Relaxed structures: P21/m TiS3(001) on P42/mnm SnO2(101)

5 cells of TiS3(001) on 3 of SnO2(101), with [100] along [010]; the film is strained by +1.1% and −4.7% in the plane and +0.8% along its normal. The learned potential PET-MAD placed the film on the substrate, for up to three pairs of terminations. DFT then relaxed up to 6 Å on each side of the interface, with the rest of the substrate held and the rest of the film rigid, and the same atoms of each slab alone.

The interface (84 O, 90 S, 42 Sn and 30 Ti atoms), relaxed in r2SCAN+rVV10:
246
Lattice="4.7519 0 0 0 17.195 0 0 0 57.6" pbc="T T F"
O 0.876 0.989 7.064
O 1.494 3.852 7.062
O 0.876 6.72 7.064
O 1.494 9.583 7.062
O 0.876 12.452 7.064
O 1.494 15.315 7.062
Sn 2.195 2.227 7.936
Sn 0.182 5.092 7.937
Sn 2.195 7.959 7.936
Sn 0.182 10.824 7.937
Sn 2.195 13.69 7.936
Sn 0.182 16.555 7.937
O 3.286 0.513 8.634
O 3.84 3.379 8.637
O 3.286 6.245 8.634
O 3.84 9.11 8.637
O 3.286 11.977 8.634
O 3.84 14.842 8.637
O 1.455 2.027 9.817
O 0.92 4.892 9.819
O 1.455 7.759 9.817
O 0.92 10.623 9.819
O 1.455 13.49 9.817
O 0.92 16.355 9.819
Sn 2.407 0.357 10.543
Sn 4.72 3.222 10.544
Sn 2.407 6.088 10.543
Sn 4.72 8.953 10.544
Sn 2.407 11.82 10.543
Sn 4.72 14.685 10.544
O 3.825 1.568 11.364
O 3.3 4.433 11.362
O 3.825 7.3 11.364
O 3.3 10.165 11.362
O 3.825 13.031 11.364
O 3.3 15.896 11.362
O 1.452 0.232 12.392
O 0.923 3.098 12.392
O 1.452 5.964 12.392
O 0.923 8.829 12.392
O 1.452 11.695 12.392
O 0.923 14.561 12.392
Sn 0 1.436 13.204
Sn 2.376 4.302 13.204
Sn 0 7.168 13.204
Sn 2.376 10.034 13.204
Sn 0 12.899 13.204
Sn 2.376 15.765 13.204
O 3.3 2.64 14.016
O 3.828 5.506 14.016
O 3.3 8.372 14.016
O 3.828 11.238 14.016
O 3.3 14.104 14.016
O 3.828 16.97 14.016
O 0.923 1.306 15.049
O 1.452 4.172 15.049
O 0.923 7.037 15.049
O 1.452 9.903 15.049
O 0.923 12.769 15.049
O 1.452 15.635 15.049
Sn 2.376 2.51 15.861
Sn 0 5.376 15.861
Sn 2.376 8.242 15.861
Sn 0 11.107 15.861
Sn 2.376 13.973 15.861
Sn 0 16.839 15.861
O 3.3 0.848 16.673
O 3.828 3.714 16.673
O 3.3 6.58 16.673
O 3.828 9.446 16.673
O 3.3 12.312 16.673
O 3.828 15.178 16.673
O 1.452 2.38 17.706
O 0.923 5.246 17.706
O 1.452 8.111 17.706
O 0.923 10.977 17.706
O 1.452 13.843 17.706
O 0.923 16.709 17.706
Sn 2.376 0.718 18.518
Sn 0 3.584 18.518
Sn 2.376 6.45 18.518
Sn 0 9.316 18.518
Sn 2.376 12.181 18.518
Sn 0 15.047 18.518
O 3.828 1.922 19.33
O 3.3 4.788 19.33
O 3.828 7.654 19.33
O 3.3 10.52 19.33
O 3.828 13.386 19.33
O 3.3 16.251 19.33
O 1.458 0.588 20.361
O 0.92 3.46 20.358
O 1.455 6.33 20.361
O 0.923 9.196 20.367
O 1.456 12.055 20.371
O 0.92 14.916 20.367
Sn 0.027 1.794 21.16
Sn 2.348 4.666 21.162
Sn 0.028 7.538 21.176
Sn 2.352 10.396 21.19
Sn 0.026 13.256 21.188
Sn 2.351 16.117 21.174
O 3.838 0.121 21.897
O 3.288 2.986 21.884
O 3.839 5.856 21.895
O 3.293 8.721 21.931
O 3.834 11.587 21.944
O 3.294 14.449 21.931
O 0.902 1.656 23.064
O 1.476 4.517 23.067
O 0.915 7.371 23.083
O 1.459 10.235 23.1
O 0.923 13.104 23.097
O 1.466 15.979 23.081
Sn 2.528 2.797 23.749
Sn 4.598 5.653 23.759
Sn 2.532 8.519 23.809
Sn 4.599 11.396 23.824
Sn 2.531 14.27 23.811
Sn 4.601 17.14 23.764
O 3.251 1.174 24.594
O 3.885 4.006 24.581
O 3.272 6.87 24.634
O 3.855 15.54 24.631
O 3.841 9.769 24.675
O 3.301 12.669 24.686
S 1.151 11.337 26.934
S 1.157 0.99 26.966
S 1.208 4.456 27.011
S 1.219 7.91 26.992
S 1.23 14.749 27.002
S 3.96 7.915 27.339
S 3.969 14.752 27.34
S 3.91 1.02 27.392
S 3.947 4.471 27.371
S 3.907 11.329 27.384
Ti 0.3 2.737 28.671
Ti 0.315 6.183 28.671
Ti 0.307 9.618 28.662
Ti 0.309 13.046 28.665
Ti 0.305 16.485 28.666
S 2.673 2.737 29.636
S 2.682 6.179 29.634
S 2.677 9.613 29.633
S 2.678 13.053 29.634
S 2.676 16.486 29.633
S 0.316 1.013 30.454
S 0.316 4.456 30.457
S 0.316 7.896 30.454
S 0.317 11.331 30.454
S 0.316 14.769 30.454
Ti 2.683 1.016 31.412
Ti 2.683 4.455 31.412
Ti 2.683 7.894 31.412
Ti 2.683 11.333 31.412
Ti 2.683 14.772 31.412
S 1.675 2.693 32.911
S 3.7 2.771 32.897
S 1.675 6.132 32.911
S 3.7 6.21 32.897
S 1.675 9.571 32.911
S 3.7 9.649 32.897
S 1.675 13.01 32.911
S 3.7 13.088 32.897
S 1.675 16.449 32.911
S 3.7 16.527 32.897
S 0.225 1.046 35.976
S 2.954 0.989 36.004
S 2.954 4.428 36.004
S 0.225 4.485 35.976
S 0.225 7.924 35.976
S 2.954 7.867 36.004
S 2.954 11.306 36.004
S 0.225 11.363 35.976
S 2.954 14.745 36.004
S 0.225 14.802 35.976
Ti 3.975 2.736 37.481
Ti 3.975 6.175 37.481
Ti 3.975 9.614 37.481
Ti 3.975 13.053 37.481
Ti 3.975 16.492 37.481
S 1.598 2.736 38.439
S 1.598 6.175 38.439
S 1.598 9.614 38.439
S 1.598 13.053 38.439
S 1.598 16.492 38.439
S 3.975 1.017 39.26
S 3.975 4.456 39.26
S 3.975 7.895 39.26
S 3.975 11.334 39.26
S 3.975 14.773 39.26
Ti 1.6 1.016 40.219
Ti 1.6 4.455 40.219
Ti 1.6 7.894 40.219
Ti 1.6 11.333 40.219
Ti 1.6 14.772 40.219
S 0.592 2.693 41.718
S 2.617 2.771 41.704
S 0.592 6.132 41.718
S 2.617 6.21 41.704
S 0.592 9.571 41.718
S 2.617 9.649 41.704
S 0.592 13.01 41.718
S 2.617 13.088 41.704
S 0.592 16.449 41.718
S 2.617 16.527 41.704
S 1.871 0.989 44.811
S 3.894 1.046 44.783
S 1.871 4.428 44.811
S 3.894 4.485 44.783
S 1.871 7.867 44.811
S 3.894 7.924 44.783
S 1.871 11.306 44.811
S 3.894 11.363 44.783
S 1.871 14.745 44.811
S 3.894 14.802 44.783
Ti 2.892 2.736 46.288
Ti 2.892 6.175 46.288
Ti 2.892 9.614 46.288
Ti 2.892 13.053 46.288
Ti 2.892 16.492 46.288
S 0.516 2.738 47.242
S 0.516 6.177 47.242
S 0.516 9.616 47.242
S 0.516 13.055 47.242
S 0.516 16.494 47.242
S 2.892 1.018 48.05
S 2.892 4.457 48.05
S 2.892 7.896 48.05
S 2.892 11.335 48.05
S 2.892 14.774 48.05
Ti 0.516 1.017 49.01
Ti 0.516 4.456 49.01
Ti 0.516 7.895 49.01
Ti 0.516 11.334 49.01
Ti 0.516 14.773 49.01
S 4.253 2.713 50.494
S 1.524 2.761 50.497
S 1.524 6.2 50.497
S 4.253 6.152 50.494
S 1.524 9.639 50.497
S 4.253 9.591 50.494
S 4.253 13.03 50.494
S 1.524 13.078 50.497
S 1.524 16.517 50.497
S 4.253 16.469 50.494

The strained slab of P21/m TiS3(001) alone (90 S and 30 Ti atoms), relaxed in r2SCAN+rVV10:
120
Lattice="4.7519 0 0 0 17.195 0 0 0 38.4" pbc="T T F"
S 1.321 1.007 7.537
S 4.039 1.023 7.545
S 1.321 4.447 7.536
S 4.038 4.462 7.545
S 1.318 7.887 7.532
S 4.036 7.899 7.55
S 1.324 11.326 7.541
S 4.041 11.338 7.54
S 1.32 14.764 7.535
S 4.037 14.779 7.547
Ti 0.307 2.735 9.033
Ti 0.307 6.174 9.033
Ti 0.307 9.613 9.033
Ti 0.307 13.052 9.033
Ti 0.307 16.491 9.033
S 2.683 2.734 9.99
S 2.683 6.173 9.99
S 2.683 9.613 9.99
S 2.682 13.052 9.99
S 2.682 16.491 9.99
S 0.308 1.015 10.81
S 0.308 4.454 10.81
S 0.308 7.893 10.81
S 0.307 11.332 10.81
S 0.308 14.771 10.81
Ti 2.683 1.016 11.765
Ti 2.683 4.455 11.765
Ti 2.683 7.894 11.765
Ti 2.683 11.333 11.765
Ti 2.683 14.772 11.765
S 1.675 2.693 13.265
S 3.7 2.771 13.251
S 1.675 6.132 13.265
S 3.7 6.21 13.251
S 1.675 9.571 13.265
S 3.7 9.649 13.251
S 1.675 13.01 13.265
S 3.7 13.088 13.251
S 1.675 16.449 13.265
S 3.7 16.527 13.251
S 0.225 1.046 16.33
S 0.225 4.485 16.33
S 0.225 7.924 16.33
S 0.225 11.363 16.33
S 0.225 14.802 16.33
S 2.953 0.989 16.358
S 2.953 4.428 16.358
S 2.953 7.867 16.358
S 2.953 11.306 16.358
S 2.953 14.745 16.358
Ti 3.974 2.736 17.835
Ti 3.974 6.175 17.835
Ti 3.974 9.614 17.835
Ti 3.974 13.053 17.835
Ti 3.974 16.492 17.835
S 1.597 2.736 18.793
S 1.597 6.175 18.793
S 1.597 9.614 18.793
S 1.597 13.053 18.793
S 1.597 16.492 18.793
S 3.975 1.017 19.614
S 3.975 4.456 19.614
S 3.975 7.895 19.614
S 3.975 11.334 19.614
S 3.975 14.773 19.614
Ti 1.6 1.016 20.573
Ti 1.6 4.455 20.573
Ti 1.6 7.894 20.573
Ti 1.6 11.333 20.573
Ti 1.6 14.772 20.573
S 0.592 2.693 22.072
S 2.616 2.771 22.058
S 0.592 6.132 22.072
S 2.616 6.21 22.058
S 0.592 9.571 22.072
S 2.616 9.649 22.058
S 0.592 13.01 22.072
S 2.616 13.088 22.058
S 0.592 16.449 22.072
S 2.616 16.527 22.058
S 3.894 1.046 25.137
S 3.894 4.485 25.137
S 3.894 7.924 25.137
S 3.894 11.363 25.137
S 3.894 14.802 25.137
S 1.87 0.989 25.165
S 1.87 4.428 25.165
S 1.87 7.867 25.165
S 1.87 11.306 25.165
S 1.87 14.745 25.165
Ti 2.891 2.736 26.642
Ti 2.891 6.175 26.642
Ti 2.891 9.614 26.642
Ti 2.891 13.053 26.642
Ti 2.891 16.492 26.642
S 0.515 2.738 27.596
S 0.515 6.177 27.596
S 0.515 9.616 27.596
S 0.515 13.055 27.596
S 0.515 16.494 27.596
S 2.891 1.018 28.404
S 2.891 4.457 28.404
S 2.891 7.896 28.404
S 2.891 11.335 28.404
S 2.891 14.774 28.404
Ti 0.516 1.017 29.364
Ti 0.516 4.456 29.364
Ti 0.516 7.895 29.364
Ti 0.516 11.334 29.364
Ti 0.516 14.773 29.364
S 4.253 2.713 30.848
S 4.253 6.152 30.848
S 4.253 9.591 30.848
S 4.253 13.03 30.848
S 4.253 16.469 30.848
S 1.524 2.761 30.851
S 1.524 6.2 30.851
S 1.524 9.639 30.851
S 1.524 13.078 30.851
S 1.524 16.517 30.851
